Relaxed structures: Sc2TlInSe4

In Sc2TlInSe4, every Tl atom was replaced by Na, Ag or Au. Each began in the structure of Sc2TlInSe4, and the atoms and the lattice relaxed within its symmetry.

Sc2TlInSe4 (P2/m), relaxed in LDA (our DFT code):
{"group": "P2/m", "cell": {"a": 6.637, "b": 3.831, "c": 7.78, "beta": 106.51}, "sites": [["In", "1g", 0.5, 0, 0.5], ["Sc", "1a", 0, 0, 0], ["Sc", "1e", 0.5, 0.5, 0], ["Se", "2m", 0.2676, 0, 0.7985], ["Se", "2n", 0.2357, 0.5, 0.2027], ["Tl", "1f", 0, 0.5, 0.5]]}

Sc2TlInSe4 (P2/m), relaxed in SG4 (VASP):
{"group": "P2/m", "cell": {"a": 6.69, "b": 3.861, "c": 7.895, "beta": 106.38}, "sites": [["In", "1g", 0.5, 0, 0.5], ["Sc", "1a", 0, 0, 0], ["Sc", "1e", 0.5, 0.5, 0], ["Se", "2m", 0.268, 0, 0.7992], ["Se", "2n", 0.2355, 0.5, 0.2021], ["Tl", "1f", 0, 0.5, 0.5]]}

Sc2NaInSe4 (P2/m), relaxed in PBEsol (VASP):
{"group": "P2/m", "cell": {"a": 6.721, "b": 3.873, "c": 7.573, "beta": 107.19}, "sites": [["In", "1g", 0.5, 0, 0.5], ["Na", "1f", 0, 0.5, 0.5], ["Sc", "1a", 0, 0, 0], ["Sc", "1e", 0.5, 0.5, 0], ["Se", "2m", 0.2617, 0, 0.7884], ["Se", "2n", 0.2355, 0.5, 0.2095]]}

Sc2NaInSe4 (P2/m), relaxed in LDA (our DFT code):
{"group": "P2/m", "cell": {"a": 6.633, "b": 3.824, "c": 7.453, "beta": 107.28}, "sites": [["In", "1g", 0.5, 0, 0.5], ["Na", "1f", 0, 0.5, 0.5], ["Sc", "1a", 0, 0, 0], ["Sc", "1e", 0.5, 0.5, 0], ["Se", "2m", 0.2608, 0, 0.7863], ["Se", "2n", 0.2363, 0.5, 0.2115]]}

Sc2NaInSe4 (P2/m), relaxed in SG4 (VASP):
{"group": "P2/m", "cell": {"a": 6.699, "b": 3.858, "c": 7.57, "beta": 107.1}, "sites": [["In", "1g", 0.5, 0, 0.5], ["Na", "1f", 0, 0.5, 0.5], ["Sc", "1a", 0, 0, 0], ["Sc", "1e", 0.5, 0.5, 0], ["Se", "2m", 0.2618, 0, 0.7877], ["Se", "2n", 0.236, 0.5, 0.2104]]}

Sc2InAgSe4 (P2/m), unstable to distortion according to a learned potential, relaxed in PBEsol (VASP):
{"group": "P2/m", "cell": {"a": 6.675, "b": 3.847, "c": 7.389, "beta": 107.88}, "sites": [["Ag", "1f", 0, 0.5, 0.5], ["In", "1g", 0.5, 0, 0.5], ["Sc", "1a", 0, 0, 0], ["Sc", "1e", 0.5, 0.5, 0], ["Se", "2m", 0.2521, 0, 0.7757], ["Se", "2n", 0.2365, 0.5, 0.216]]}

Sc2InAgSe4 (P2/m), unstable to distortion according to a learned potential, relaxed in LDA (our DFT code):
{"group": "P2/m", "cell": {"a": 6.591, "b": 3.799, "c": 7.279, "beta": 108.05}, "sites": [["Ag", "1f", 0, 0.5, 0.5], ["In", "1g", 0.5, 0, 0.5], ["Sc", "1a", 0, 0, 0], ["Sc", "1e", 0.5, 0.5, 0], ["Se", "2m", 0.2508, 0, 0.7731], ["Se", "2n", 0.2376, 0.5, 0.2179]]}

Sc2InAgSe4 (P2/m), unstable to distortion according to a learned potential, relaxed in SG4 (VASP):
{"group": "P2/m", "cell": {"a": 6.642, "b": 3.827, "c": 7.392, "beta": 107.74}, "sites": [["Ag", "1f", 0, 0.5, 0.5], ["In", "1g", 0.5, 0, 0.5], ["Sc", "1a", 0, 0, 0], ["Sc", "1e", 0.5, 0.5, 0], ["Se", "2m", 0.2524, 0, 0.7752], ["Se", "2n", 0.2369, 0.5, 0.2174]]}

Sc2InAuSe4 (P2/m), unstable to distortion according to a learned potential, relaxed in PBEsol (VASP):
{"group": "P2/m", "cell": {"a": 6.623, "b": 3.879, "c": 7.636, "beta": 112.5}, "sites": [["Au", "1f", 0, 0.5, 0.5], ["In", "1g", 0.5, 0, 0.5], ["Sc", "1a", 0, 0, 0], ["Sc", "1e", 0.5, 0.5, 0], ["Se", "2m", 0.2234, 0, 0.7623], ["Se", "2n", 0.2567, 0.5, 0.2036]]}

Sc2InAuSe4 (P2/m), unstable to distortion according to a learned potential, relaxed in LDA (our DFT code):
{"group": "P2/m", "cell": {"a": 6.542, "b": 3.832, "c": 7.495, "beta": 111.98}, "sites": [["Au", "1f", 0, 0.5, 0.5], ["In", "1g", 0.5, 0, 0.5], ["Sc", "1a", 0, 0, 0], ["Sc", "1e", 0.5, 0.5, 0], ["Se", "2m", 0.2264, 0, 0.7618], ["Se", "2n", 0.2547, 0.5, 0.2064]]}

Sc2InAuSe4 (P2/m), unstable to distortion according to a learned potential, relaxed in SG4 (VASP):
{"group": "P2/m", "cell": {"a": 6.574, "b": 3.862, "c": 7.622, "beta": 112.19}, "sites": [["Au", "1f", 0, 0.5, 0.5], ["In", "1g", 0.5, 0, 0.5], ["Sc", "1a", 0, 0, 0], ["Sc", "1e", 0.5, 0.5, 0], ["Se", "2m", 0.2243, 0, 0.7619], ["Se", "2n", 0.2562, 0.5, 0.2059]]}
